Relaxed structures from a DFT study of S on C's site at the Si core of the basal 90° Shockley partial in SiC (P63mc)

They can include metastable forms and reference structures, such as a clean host or a free molecule. Learned potentials proposed many of the starting structures, and made any amorphous part.

The defect in the dipole's cell (C447SSi448), relaxed in r2SCAN:
896
Lattice="19.5527 -20.1928 -1.5565 17.7566 20.1928 1.5522 0 0 12.3107" pbc="T T T"
Si 8.972 -2.386 -0.185
C 8.887 -5.502 -0.063
C 17.59 -17.957 -0.011
Si 19.379 -17.337 -0.006
C 19.464 -15.444 -0.009
Si 15.966 -14.765 -0.007
Si 21.249 -14.824 -0.011
C 15.987 -12.881 -0.01
C 21.289 -12.922 -0.013
Si 14.217 -12.262 -0.01
Si 19.518 -12.285 -0.011
Si 24.854 -12.317 -0.021
C 14.208 -10.39 -0.012
C 19.522 -10.393 -0.012
C 24.864 -10.407 -0.016
Si 12.431 -9.783 -0.013
Si 17.744 -9.76 -0.011
Si 23.08 -9.766 -0.013
Si 28.432 -9.772 -0.017
C 12.411 -7.91 -0.019
C 17.718 -7.869 -0.011
C 23.066 -7.859 -0.012
C 28.44 -7.844 -0.012
Si 8.882 -7.351 -0.035
Si 14.17 -7.278 -0.012
Si 19.486 -7.242 -0.01
Si 24.845 -7.224 -0.011
Si 30.233 -7.218 -0.02
C 14.127 -5.402 -0.009
C 19.431 -5.352 -0.009
C 24.805 -5.32 -0.01
C 30.256 -5.302 -0.023
Si 10.642 -4.885 -0.019
Si 5.406 -4.812 -0.021
Si 15.871 -4.746 -0.007
Si 21.195 -4.711 -0.011
Si 26.588 -4.692 -0.011
Si 32.073 -4.688 -0.01
C 10.651 -3.055 -0.009
C 5.488 -2.926 -0.018
C 15.771 -2.855 0
C 21.079 -2.815 -0.014
C 26.498 -2.779 0.013
C 32.14 -2.776 -0.01
Si 13.986 -2.252 0.003
Si 3.788 -2.238 0.012
Si 19.26 -2.199 -0.007
Si 24.612 -2.141 -0.004
Si 30.344 -2.098 -0.015
C 13.783 -0.365 0.027
C 19.052 -0.313 -0.002
C 36.015 -0.301 -0.003
C 4.055 -0.346 0.073
Si 5.932 0.242 0.123
Si 11.989 0.229 0.071
Si 27.103 0.609 0.188
Si 9.405 0.204 1.202
C 8.07 -3.028 1.362
Si 25.096 0.509 1.397
C 8.969 2.094 1.413
C 20.238 -17.978 1.535
C 22.125 -15.466 1.53
C 16.823 -15.417 1.53
Si 23.923 -14.854 1.522
Si 18.597 -14.801 1.529
C 13.333 -12.865 1.53
C 18.633 -12.905 1.528
C 23.956 -12.943 1.521
Si 16.867 -12.269 1.529
Si 22.181 -12.3 1.526
C 11.55 -10.402 1.527
C 16.863 -10.388 1.529
C 22.189 -10.4 1.527
C 27.539 -10.419 1.521
Si 9.774 -9.802 1.524
Si 15.087 -9.769 1.528
Si 20.408 -9.763 1.528
Si 25.758 -9.768 1.524
C 9.763 -7.939 1.511
C 15.062 -7.887 1.526
C 20.386 -7.864 1.529
C 25.754 -7.849 1.527
Si 11.528 -7.321 1.526
Si 16.823 -7.253 1.529
Si 22.161 -7.235 1.528
Si 27.541 -7.211 1.531
C 6.254 -5.456 1.516
C 11.507 -5.461 1.529
C 16.769 -5.368 1.531
C 22.11 -5.339 1.529
C 27.535 -5.286 1.539
Si 8.027 -4.876 1.457
Si 13.239 -4.784 1.529
Si 18.522 -4.726 1.53
Si 23.882 -4.696 1.531
Si 29.376 -4.686 1.528
C 2.886 -2.871 1.542
C 13.165 -2.894 1.541
C 18.408 -2.833 1.533
C 23.765 -2.797 1.531
C 29.387 -2.79 1.525
Si 6.37 -2.358 1.526
Si 11.393 -2.31 1.526
Si 16.606 -2.216 1.54
Si 21.929 -2.182 1.53
Si 33.108 -2.168 1.532
C 21.692 -0.297 1.53
C 33.379 -0.279 1.508
Si 19.891 0.327 1.54
Si 35.172 0.343 1.528
Si 30.196 0.591 1.55
C 14.383 2.178 1.549
C 19.726 2.22 1.541
C 24.923 2.368 1.55
Si 5.184 2.794 1.545
Si 10.753 2.755 1.515
Si 16.154 2.822 1.545
Si 21.47 2.864 1.539
Si 31.915 2.958 1.54
C 5.252 4.694 1.536
C 10.69 4.657 1.53
C 16.069 4.712 1.542
C 21.399 4.748 1.544
C 31.956 4.829 1.547
Si 7.058 5.303 1.508
Si 12.471 5.314 1.539
Si 17.839 5.355 1.542
C 7.079 7.224 1.526
C 12.445 7.224 1.54
C 17.799 7.25 1.543
C 23.121 7.282 1.547
C 28.43 7.331 1.545
Si 10.656 7.849 1.537
Si 16.014 7.87 1.542
Si 21.343 7.887 1.544
Si 26.655 7.921 1.549
C 10.658 9.766 1.54
C 16.007 9.764 1.543
C 21.329 9.765 1.542
C 26.644 9.781 1.539
Si 14.229 10.401 1.543
Si 19.558 10.396 1.543
Si 24.868 10.385 1.54
C 14.249 12.308 1.546
C 19.571 12.287 1.545
C 24.865 12.252 1.535
Si 16.038 12.93 1.547
Si 21.346 12.899 1.542
C 16.092 14.825 1.55
C 21.387 14.781 1.544
Si 27.481 -2.378 1.56
C 11.154 -0.421 1.592
C 1.346 -0.316 1.553
C 16.389 -0.33 1.557
Si 3.153 0.303 1.569
Si 14.568 0.285 1.582
C 3.357 2.193 1.552
C 30.145 2.418 1.551
Si 26.671 2.988 1.608
C 26.676 4.843 1.576
Si 23.15 5.403 1.55
Si 28.435 5.468 1.55
Si 17.888 15.451 1.55
C 18 17.347 1.557
Si 16.252 17.998 1.555
C 6.745 -0.524 1.759
S 28.192 -0.301 1.779
C 8.276 -0.527 2.471
Si 8.806 -2.357 2.906
Si 8.881 -7.338 3.045
C 8.876 -5.478 3.02
Si 10.615 -4.829 3.049
Si 24.66 -2.137 3.046
C 24.421 -0.247 3.002
C 30.854 -0.227 3.042
Si 22.554 0.357 3.048
Si 7.943 2.716 2.972
C 7.957 4.638 3.026
C 17.587 -17.957 3.07
Si 19.375 -17.337 3.072
C 19.461 -15.444 3.07
Si 15.962 -14.771 3.068
Si 21.247 -14.823 3.068
C 15.985 -12.887 3.068
C 21.287 -12.921 3.066
Si 14.216 -12.267 3.071
Si 19.517 -12.285 3.068
Si 24.856 -12.319 3.058
C 14.209 -10.395 3.068
C 19.521 -10.394 3.068
C 24.865 -10.408 3.064
Si 12.434 -9.788 3.065
Si 17.743 -9.762 3.069
Si 23.081 -9.766 3.065
Si 28.432 -9.771 3.062
C 12.417 -7.921 3.06
C 17.718 -7.87 3.068
C 23.068 -7.857 3.067
C 28.439 -7.844 3.07
Si 14.172 -7.279 3.064
Si 19.486 -7.242 3.068
Si 24.848 -7.222 3.067
Si 30.232 -7.217 3.075
C 14.13 -5.403 3.064
C 19.43 -5.353 3.07
C 24.813 -5.316 3.07
C 30.256 -5.301 3.082
Si 5.407 -4.818 3.065
Si 15.871 -4.744 3.07
Si 21.193 -4.713 3.069
Si 26.597 -4.68 3.1
Si 32.078 -4.695 3.072
C 5.494 -2.941 3.073
C 10.573 -2.935 3.056
C 15.767 -2.851 3.077
C 21.074 -2.819 3.069
C 26.523 -2.76 3.114
C 32.153 -2.795 3.074
Si 3.783 -2.248 3.081
Si 13.976 -2.246 3.085
Si 19.258 -2.2 3.073
Si 30.368 -2.1 3.065
C 3.973 -0.35 3.111
C 13.697 -0.365 3.139
C 19.043 -0.316 3.071
C 36.006 -0.298 3.08
Si 5.766 0.239 3.147
Si 0.508 0.325 3.097
Si 17.244 0.311 3.084
Si 32.599 0.385 3.058
C 6.071 2.129 3.068
C 11.663 2.119 3.086
C 17.071 2.205 3.081
C 22.357 2.244 3.078
C 32.733 2.281 3.079
Si 2.492 2.83 3.094
Si 13.453 2.782 3.089
Si 18.825 2.843 3.078
Si 24.074 2.928 3.096
Si 34.506 2.888 3.082
Si 29.3 3.029 3.097
C 13.379 4.68 3.08
C 18.743 4.73 3.08
C 24.036 4.799 3.098
C 29.312 4.874 3.09
Si 9.76 5.275 3.064
Si 15.158 5.335 3.082
Si 20.502 5.373 3.081
Si 25.788 5.448 3.106
Si 31.088 5.458 3.085
C 9.76 7.203 3.074
C 15.123 7.238 3.081
C 20.464 7.262 3.082
C 25.773 7.314 3.091
Si 7.979 7.855 3.068
Si 13.334 7.858 3.081
Si 18.684 7.878 3.081
Si 23.996 7.905 3.085
Si 29.316 7.929 3.084
C 13.333 9.765 3.082
C 18.672 9.765 3.082
C 23.984 9.771 3.08
Si 11.553 10.413 3.08
Si 16.898 10.399 3.082
Si 22.211 10.391 3.081
C 11.567 12.337 3.084
C 16.917 12.298 3.084
C 22.216 12.271 3.08
Si 18.698 12.919 3.084
Si 23.989 12.869 3.074
Si 13.364 12.95 3.084
C 18.751 14.808 3.087
C 13.406 14.852 3.085
Si 20.536 15.428 3.085
Si 15.218 15.468 3.088
C 15.32 17.366 3.091
Si 18.909 17.981 3.096
Si 11.819 0.22 3.187
C 27.537 2.393 3.166
Si 27.917 0.662 3.693
Si 8.338 0.212 4.293
C 8.055 -3.006 4.496
Si 30.03 0.555 4.505
C 8.797 2.08 4.503
C 20.236 -17.977 4.61
C 22.124 -15.465 4.605
C 16.812 -15.427 4.609
Si 23.922 -14.853 4.597
Si 18.591 -14.806 4.609
C 13.327 -12.881 4.609
C 18.628 -12.909 4.607
C 23.956 -12.943 4.597
Si 16.862 -12.275 4.608
Si 22.181 -12.299 4.603
C 11.551 -10.403 4.604
C 16.862 -10.392 4.608
C 22.19 -10.399 4.605
C 27.539 -10.418 4.599
Si 9.774 -9.804 4.599
Si 15.086 -9.768 4.606
Si 20.409 -9.762 4.606
Si 25.76 -9.764 4.603
C 9.765 -7.941 4.584
C 15.061 -7.885 4.605
C 20.389 -7.861 4.607
C 25.759 -7.842 4.606
Si 11.527 -7.319 4.59
Si 16.822 -7.253 4.607
Si 22.165 -7.229 4.606
Si 27.546 -7.2 4.615
C 6.255 -5.462 4.598
C 11.505 -5.455 4.582
C 16.768 -5.368 4.609
C 22.117 -5.331 4.607
C 27.537 -5.274 4.63
Si 8.018 -4.867 4.556
Si 13.245 -4.795 4.603
Si 18.521 -4.726 4.609
Si 23.893 -4.679 4.607
Si 29.338 -4.625 4.612
C 2.888 -2.865 4.622
C 13.179 -2.915 4.612
C 18.406 -2.833 4.611
C 23.794 -2.774 4.599
C 29.331 -2.644 4.611
Si 11.412 -2.363 4.626
Si 6.374 -2.299 4.609
Si 16.607 -2.216 4.616
Si 21.94 -2.177 4.602
Si 33.117 -2.167 4.606
C 1.362 -0.317 4.644
C 16.402 -0.33 4.622
C 21.69 -0.296 4.578
C 33.374 -0.272 4.616
Si 14.593 0.288 4.639
Si 19.888 0.327 4.6
Si 35.171 0.345 4.624
Si 25.104 0.394 4.607
C 3.371 2.188 4.636
C 14.398 2.181 4.622
C 19.721 2.22 4.615
C 24.956 2.291 4.631
C 30.163 2.409 4.626
Si 10.684 2.683 4.598
Si 5.204 2.78 4.629
Si 16.161 2.825 4.62
Si 21.463 2.864 4.615
Si 31.917 2.958 4.622
C 10.657 4.617 4.61
C 5.259 4.684 4.616
C 16.074 4.714 4.619
C 21.396 4.75 4.62
C 31.952 4.826 4.622
Si 7.066 5.29 4.588
Si 12.454 5.294 4.616
Si 17.842 5.357 4.619
Si 23.143 5.416 4.625
Si 28.434 5.463 4.637
C 7.082 7.216 4.604
C 12.437 7.213 4.617
C 17.801 7.251 4.62
C 23.117 7.29 4.624
C 28.43 7.328 4.626
Si 10.654 7.849 4.614
Si 16.015 7.87 4.619
Si 21.341 7.891 4.621
Si 26.654 7.92 4.627
C 10.658 9.767 4.618
C 16.007 9.765 4.621
C 21.327 9.767 4.62
C 26.644 9.779 4.616
Si 14.229 10.404 4.62
Si 19.557 10.397 4.621
Si 24.868 10.387 4.617
C 14.249 12.311 4.622
C 19.569 12.287 4.622
C 24.866 12.257 4.612
Si 16.038 12.931 4.623
Si 21.345 12.898 4.62
C 16.092 14.826 4.626
C 21.386 14.779 4.622
Si 17.888 15.452 4.627
C 18 17.35 4.633
Si 16.249 17.999 4.631
Si 27.391 -2.077 4.666
C 6.593 -0.404 4.688
Si 3.181 0.298 4.668
Si 26.66 3 4.685
C 26.667 4.851 4.654
C 11.023 -0.534 4.836
C 26.866 -0.239 4.85
C 9.481 -0.555 5.513
Si 8.972 -2.386 5.971
C 17.585 -17.961 6.145
Si 19.376 -17.34 6.149
C 19.46 -15.447 6.147
Si 15.946 -14.789 6.147
Si 21.248 -14.825 6.145
C 15.975 -12.898 6.145
C 21.287 -12.922 6.143
Si 14.211 -12.268 6.145
Si 19.516 -12.287 6.144
Si 24.855 -12.316 6.135
C 14.206 -10.395 6.144
C 19.521 -10.394 6.144
C 24.865 -10.405 6.141
Si 12.431 -9.784 6.142
Si 17.744 -9.762 6.145
Si 23.083 -9.761 6.143
Si 28.434 -9.772 6.14
C 12.411 -7.911 6.137
C 17.719 -7.87 6.145
C 23.073 -7.85 6.144
C 28.443 -7.847 6.147
Si 8.882 -7.351 6.121
Si 14.17 -7.278 6.143
Si 19.487 -7.241 6.145
Si 24.856 -7.208 6.145
Si 30.234 -7.215 6.139
C 8.887 -5.502 6.092
C 14.127 -5.402 6.146
C 19.431 -5.351 6.147
C 24.825 -5.295 6.149
C 30.26 -5.299 6.137
Si 10.642 -4.885 6.136
Si 5.406 -4.812 6.135
Si 15.871 -4.745 6.148
Si 21.194 -4.71 6.145
Si 32.079 -4.691 6.144
C 10.65 -3.055 6.146
C 5.488 -2.926 6.137
C 21.077 -2.814 6.142
C 32.161 -2.784 6.14
Si 19.259 -2.198 6.148
Si 30.376 -2.112 6.13
C 19.05 -0.313 6.15
C 24.226 -0.264 6.105
C 30.663 -0.217 6.096
Si 22.482 0.349 6.128
Si 32.517 0.38 6.136
C 11.69 2.121 6.141
Si 7.954 2.72 6.09
C 7.96 4.641 6.125
Si 9.761 5.279 6.144
Si 7.979 7.856 6.146
Si 26.615 -4.63 6.181
C 15.77 -2.855 6.155
C 26.561 -2.694 6.235
Si 13.985 -2.252 6.158
Si 3.788 -2.238 6.167
Si 24.637 -2.122 6.163
C 13.783 -0.365 6.182
C 4.055 -0.346 6.228
C 36.016 -0.301 6.156
Si 11.989 0.229 6.226
Si 0.503 0.325 6.171
Si 17.237 0.311 6.164
C 6.102 2.138 6.184
C 17.068 2.204 6.161
C 22.344 2.245 6.151
C 32.71 2.264 6.16
C 27.518 2.354 6.225
Si 2.489 2.833 6.169
Si 13.466 2.794 6.152
Si 18.825 2.841 6.157
Si 24.061 2.937 6.155
Si 34.491 2.874 6.161
Si 29.279 2.959 6.181
C 13.384 4.687 6.155
C 18.742 4.729 6.158
C 24.03 4.805 6.159
C 29.298 4.829 6.171
Si 15.161 5.338 6.156
Si 20.502 5.373 6.16
Si 31.071 5.433 6.162
Si 25.783 5.453 6.184
C 9.761 7.206 6.151
C 15.125 7.239 6.158
C 20.464 7.261 6.16
C 25.77 7.317 6.169
Si 13.335 7.857 6.155
Si 18.684 7.878 6.16
Si 23.994 7.906 6.163
Si 29.315 7.928 6.162
C 13.334 9.763 6.157
C 18.672 9.765 6.16
C 23.983 9.772 6.157
Si 11.555 10.409 6.158
Si 16.898 10.399 6.16
Si 22.21 10.391 6.159
C 11.573 12.326 6.162
C 16.917 12.298 6.162
C 22.215 12.27 6.158
Si 13.366 12.948 6.162
Si 18.698 12.919 6.162
Si 23.989 12.867 6.153
C 13.412 14.849 6.165
C 18.751 14.809 6.164
Si 20.537 15.43 6.164
Si 15.22 15.469 6.165
C 15.326 17.368 6.168
Si 18.911 17.981 6.176
Si 5.932 0.242 6.279
Si 27.153 0.538 6.563
Si 9.405 0.204 7.357
C 8.07 -3.028 7.518
Si 8.027 -4.876 7.612
Si 25.062 0.53 7.566
C 8.969 2.094 7.568
C 20.238 -17.979 7.69
C 22.124 -15.467 7.685
C 16.812 -15.426 7.684
Si 23.923 -14.855 7.677
Si 18.59 -14.806 7.684
C 13.33 -12.874 7.685
C 18.628 -12.909 7.683
C 23.956 -12.943 7.676
Si 16.861 -12.276 7.683
Si 22.181 -12.298 7.68
C 11.551 -10.403 7.682
C 16.861 -10.393 7.682
C 22.191 -10.397 7.681
C 27.539 -10.419 7.676
Si 9.774 -9.803 7.68
Si 15.086 -9.77 7.682
Si 20.409 -9.762 7.683
Si 25.76 -9.763 7.679
C 9.764 -7.939 7.667
C 15.062 -7.888 7.681
C 20.389 -7.862 7.684
C 25.761 -7.84 7.682
Si 11.528 -7.321 7.681
Si 16.822 -7.253 7.683
Si 22.164 -7.23 7.683
Si 27.548 -7.2 7.686
C 6.254 -5.456 7.671
C 11.506 -5.461 7.684
C 16.768 -5.368 7.686
C 22.113 -5.335 7.684
C 27.555 -5.279 7.696
Si 13.239 -4.784 7.684
Si 18.521 -4.725 7.685
Si 23.886 -4.684 7.684
Si 29.382 -4.662 7.686
C 2.886 -2.871 7.698
C 13.165 -2.894 7.696
C 18.406 -2.832 7.687
C 23.767 -2.789 7.683
C 29.45 -2.762 7.689
Si 6.37 -2.358 7.682
Si 11.393 -2.31 7.681
Si 16.605 -2.215 7.695
Si 21.929 -2.179 7.683
Si 33.115 -2.171 7.686
C 11.154 -0.421 7.747
C 1.346 -0.316 7.709
C 16.389 -0.33 7.712
C 21.68 -0.295 7.681
C 33.366 -0.278 7.667
Si 3.153 0.302 7.725
Si 14.568 0.285 7.737
Si 19.885 0.328 7.693
Si 35.167 0.341 7.685
Si 29.939 0.402 7.687
C 3.357 2.193 7.708
C 14.383 2.178 7.705
C 19.723 2.22 7.696
C 30.09 2.294 7.714
C 24.909 2.387 7.706
Si 5.185 2.794 7.7
Si 10.754 2.756 7.67
Si 16.154 2.822 7.7
Si 21.467 2.865 7.694
Si 31.867 2.902 7.7
C 5.252 4.694 7.691
C 10.69 4.657 7.685
C 16.069 4.712 7.697
C 21.397 4.749 7.7
C 31.927 4.788 7.701
C 26.668 4.852 7.728
Si 7.059 5.303 7.663
Si 12.471 5.314 7.694
Si 17.839 5.355 7.697
Si 23.147 5.406 7.706
Si 28.431 5.465 7.705
C 7.079 7.224 7.681
C 12.446 7.224 7.695
C 17.799 7.25 7.698
C 23.119 7.284 7.703
C 28.429 7.329 7.699
Si 10.656 7.849 7.692
Si 16.014 7.87 7.698
Si 21.342 7.888 7.7
Si 26.653 7.922 7.704
C 10.659 9.766 7.696
C 16.007 9.765 7.699
C 21.328 9.766 7.698
C 26.644 9.781 7.694
Si 14.229 10.401 7.698
Si 19.557 10.397 7.699
Si 24.867 10.385 7.696
C 14.25 12.309 7.701
C 19.57 12.287 7.7
C 24.864 12.252 7.691
Si 16.038 12.931 7.701
Si 21.345 12.899 7.698
C 16.092 14.825 7.704
C 21.387 14.781 7.699
Si 17.889 15.451 7.705
C 18 17.347 7.711
Si 16.252 17.998 7.708
Si 27.656 -2.1 7.752
Si 26.661 2.998 7.756
C 6.745 -0.524 7.914
C 28.167 -0.244 7.888
C 8.276 -0.527 8.627
Si 8.806 -2.357 9.061
C 24.376 -0.248 9.146
Si 7.943 2.716 9.127
C 17.584 -17.958 9.222
Si 19.373 -17.338 9.225
C 19.459 -15.445 9.223
Si 15.959 -14.774 9.225
Si 21.246 -14.823 9.221
C 15.983 -12.889 9.224
C 21.286 -12.921 9.219
Si 14.215 -12.267 9.224
Si 19.516 -12.286 9.221
Si 24.856 -12.318 9.212
C 14.209 -10.396 9.222
C 19.521 -10.394 9.221
C 24.866 -10.406 9.217
Si 12.434 -9.789 9.22
Si 17.743 -9.762 9.221
Si 23.084 -9.762 9.22
Si 28.434 -9.772 9.216
C 12.417 -7.921 9.215
C 17.718 -7.87 9.222
C 23.073 -7.851 9.221
C 28.443 -7.846 9.222
Si 8.881 -7.338 9.201
Si 14.172 -7.279 9.218
Si 19.486 -7.242 9.222
Si 24.855 -7.211 9.22
Si 30.233 -7.214 9.229
C 8.876 -5.478 9.175
C 14.13 -5.403 9.219
C 19.429 -5.352 9.224
C 24.825 -5.299 9.22
C 30.26 -5.295 9.238
Si 5.407 -4.818 9.221
Si 10.615 -4.829 9.205
Si 15.87 -4.744 9.225
Si 21.192 -4.712 9.222
Si 32.084 -4.697 9.23
Si 26.616 -4.637 9.22
C 5.494 -2.941 9.229
C 10.573 -2.935 9.211
C 15.767 -2.851 9.232
C 21.07 -2.819 9.22
C 32.175 -2.8 9.237
C 26.562 -2.702 9.216
Si 3.783 -2.248 9.237
Si 13.976 -2.246 9.24
Si 19.256 -2.2 9.226
Si 24.668 -2.131 9.19
Si 30.406 -2.109 9.228
C 19.041 -0.315 9.227
C 36.004 -0.299 9.235
C 30.817 -0.244 9.185
Si 17.243 0.312 9.24
Si 22.534 0.356 9.2
Si 32.565 0.369 9.215
C 6.071 2.129 9.223
C 11.663 2.119 9.241
C 17.07 2.205 9.237
C 22.353 2.245 9.235
C 32.716 2.263 9.234
Si 2.491 2.83 9.249
Si 13.454 2.782 9.244
Si 18.824 2.843 9.234
Si 34.492 2.877 9.235
Si 29.284 3.004 9.246
C 7.957 4.638 9.181
C 13.379 4.68 9.235
C 18.743 4.73 9.236
C 29.305 4.857 9.239
Si 9.761 5.275 9.22
Si 15.158 5.335 9.237
Si 20.502 5.374 9.238
Si 31.077 5.445 9.239
C 9.76 7.203 9.229
C 15.124 7.238 9.237
C 20.464 7.262 9.238
C 25.771 7.316 9.246
Si 7.979 7.855 9.224
Si 13.335 7.858 9.236
Si 18.684 7.878 9.237
Si 23.995 7.906 9.242
Si 29.315 7.927 9.238
C 13.333 9.765 9.238
C 18.672 9.765 9.237
C 23.983 9.772 9.236
Si 11.554 10.413 9.236
Si 16.898 10.4 9.238
Si 22.211 10.391 9.236
C 11.569 12.337 9.24
C 16.917 12.298 9.24
C 22.215 12.271 9.236
Si 13.365 12.95 9.239
Si 18.698 12.919 9.24
Si 23.989 12.869 9.229
C 18.75 14.809 9.243
C 13.409 14.851 9.241
Si 20.536 15.428 9.241
Si 15.219 15.468 9.243
C 15.325 17.367 9.246
C 3.973 -0.351 9.267
C 13.698 -0.364 9.295
Si 5.766 0.239 9.302
Si 11.819 0.22 9.342
Si 0.507 0.323 9.252
C 27.529 2.38 9.297
Si 24.068 2.932 9.254
C 24.033 4.802 9.256
Si 25.784 5.452 9.26
Si 18.908 17.981 9.252
Si 27.882 0.565 9.576
Si 8.339 0.213 10.449
Si 29.963 0.55 10.641
C 9.764 -7.941 10.739
Si 11.527 -7.319 10.745
C 11.505 -5.455 10.737
Si 8.018 -4.867 10.711
C 8.056 -3.006 10.651
C 23.788 -2.78 10.742
C 21.686 -0.297 10.736
Si 25.077 0.381 10.73
C 8.797 2.08 10.658
Si 7.066 5.289 10.743
C 20.236 -17.976 10.764
C 22.124 -15.465 10.759
C 16.818 -15.421 10.764
Si 23.922 -14.853 10.752
Si 18.594 -14.802 10.763
C 13.331 -12.872 10.764
C 18.631 -12.906 10.761
C 23.956 -12.943 10.751
Si 16.867 -12.27 10.761
Si 22.181 -12.299 10.757
C 11.551 -10.403 10.759
C 16.863 -10.388 10.76
C 22.19 -10.399 10.758
C 27.539 -10.418 10.753
Si 9.774 -9.804 10.754
Si 15.087 -9.767 10.76
Si 20.408 -9.762 10.76
Si 25.759 -9.765 10.756
C 15.061 -7.884 10.759
C 20.388 -7.862 10.76
C 25.757 -7.844 10.76
Si 16.822 -7.253 10.761
Si 22.164 -7.231 10.76
Si 27.546 -7.203 10.759
C 6.255 -5.462 10.753
C 16.768 -5.368 10.763
C 22.115 -5.333 10.759
C 27.535 -5.277 10.763
Si 13.245 -4.795 10.758
Si 18.522 -4.726 10.764
Si 23.89 -4.684 10.754
Si 29.334 -4.622 10.763
C 2.888 -2.866 10.778
C 13.179 -2.915 10.768
C 18.407 -2.833 10.767
C 29.322 -2.632 10.762
Si 11.412 -2.363 10.781
Si 6.374 -2.299 10.764
Si 16.607 -2.216 10.771
Si 21.936 -2.179 10.752
Si 33.117 -2.167 10.77
Si 27.369 -2.097 10.804
C 6.593 -0.404 10.844
C 1.362 -0.317 10.799
C 16.403 -0.33 10.779
C 33.363 -0.274 10.768
Si 3.181 0.297 10.824
Si 14.593 0.287 10.795
Si 19.886 0.327 10.757
Si 35.164 0.345 10.777
C 3.371 2.187 10.791
C 14.398 2.18 10.778
C 19.72 2.219 10.772
C 24.962 2.283 10.785
C 30.152 2.4 10.774
Si 10.684 2.683 10.754
Si 5.204 2.78 10.784
Si 16.161 2.825 10.776
Si 21.463 2.864 10.773
Si 26.671 2.996 10.81
Si 31.905 2.95 10.775
C 10.657 4.617 10.765
C 5.259 4.684 10.771
C 16.074 4.714 10.774
C 21.396 4.749 10.777
C 26.667 4.846 10.801
C 31.948 4.821 10.776
Si 12.454 5.294 10.771
Si 17.841 5.357 10.775
Si 23.143 5.416 10.784
Si 28.434 5.463 10.785
C 7.082 7.216 10.759
C 12.438 7.213 10.772
C 17.801 7.251 10.776
C 23.117 7.29 10.781
C 28.43 7.327 10.778
Si 10.654 7.849 10.769
Si 16.015 7.87 10.775
Si 21.341 7.89 10.777
Si 26.654 7.919 10.783
C 10.659 9.766 10.773
C 16.007 9.765 10.776
C 21.327 9.767 10.776
C 26.644 9.778 10.772
Si 14.23 10.404 10.776
Si 19.557 10.397 10.776
Si 24.868 10.387 10.773
C 14.25 12.311 10.779
C 19.569 12.287 10.778
C 24.866 12.256 10.767
Si 16.039 12.932 10.779
Si 21.345 12.898 10.776
C 16.092 14.826 10.782
C 21.386 14.779 10.777
Si 17.889 15.452 10.783
C 18 17.35 10.79
Si 16.249 17.998 10.789
C 26.857 -0.258 10.883
C 11.023 -0.534 10.991
C 9.481 -0.555 11.668
Si 7.954 2.72 12.246
C 24.234 -0.277 12.254
C 30.648 -0.19 12.254
Si 0.502 0.326 12.324
Si 17.238 0.311 12.321
Si 22.486 0.345 12.284
Si 32.524 0.395 12.293
C 6.101 2.138 12.339
C 11.69 2.12 12.297
C 17.068 2.204 12.317
C 22.349 2.242 12.307
C 32.721 2.278 12.31
Si 2.489 2.834 12.324
Si 13.466 2.794 12.308
Si 18.825 2.841 12.314
Si 24.07 2.929 12.312
Si 34.499 2.881 12.313
Si 29.301 2.992 12.319
C 7.96 4.641 12.28
C 13.384 4.687 12.31
C 18.742 4.728 12.314
C 24.035 4.798 12.316
C 29.305 4.85 12.322
Si 9.761 5.279 12.299
Si 15.161 5.338 12.311
Si 20.502 5.372 12.316
Si 25.789 5.445 12.339
Si 31.081 5.445 12.318
C 9.761 7.206 12.307
C 15.125 7.239 12.313
C 20.464 7.261 12.316
C 25.773 7.311 12.325
Si 7.979 7.856 12.301
Si 13.335 7.857 12.31
Si 18.684 7.878 12.315
Si 23.996 7.904 12.319
Si 29.317 7.929 12.316
C 13.334 9.763 12.313
C 18.672 9.765 12.315
C 23.984 9.77 12.313
Si 11.555 10.408 12.312
Si 16.898 10.399 12.316
Si 22.211 10.39 12.314
C 11.573 12.326 12.316
C 16.917 12.298 12.318
C 22.216 12.27 12.313
Si 13.367 12.948 12.32
Si 18.698 12.919 12.317
Si 23.989 12.867 12.308
C 13.412 14.85 12.324
C 18.751 14.809 12.32
Si 20.537 15.43 12.319
Si 15.22 15.469 12.323
C 15.325 17.368 12.329
Si 18.911 17.981 12.332
C 27.541 2.388 12.368
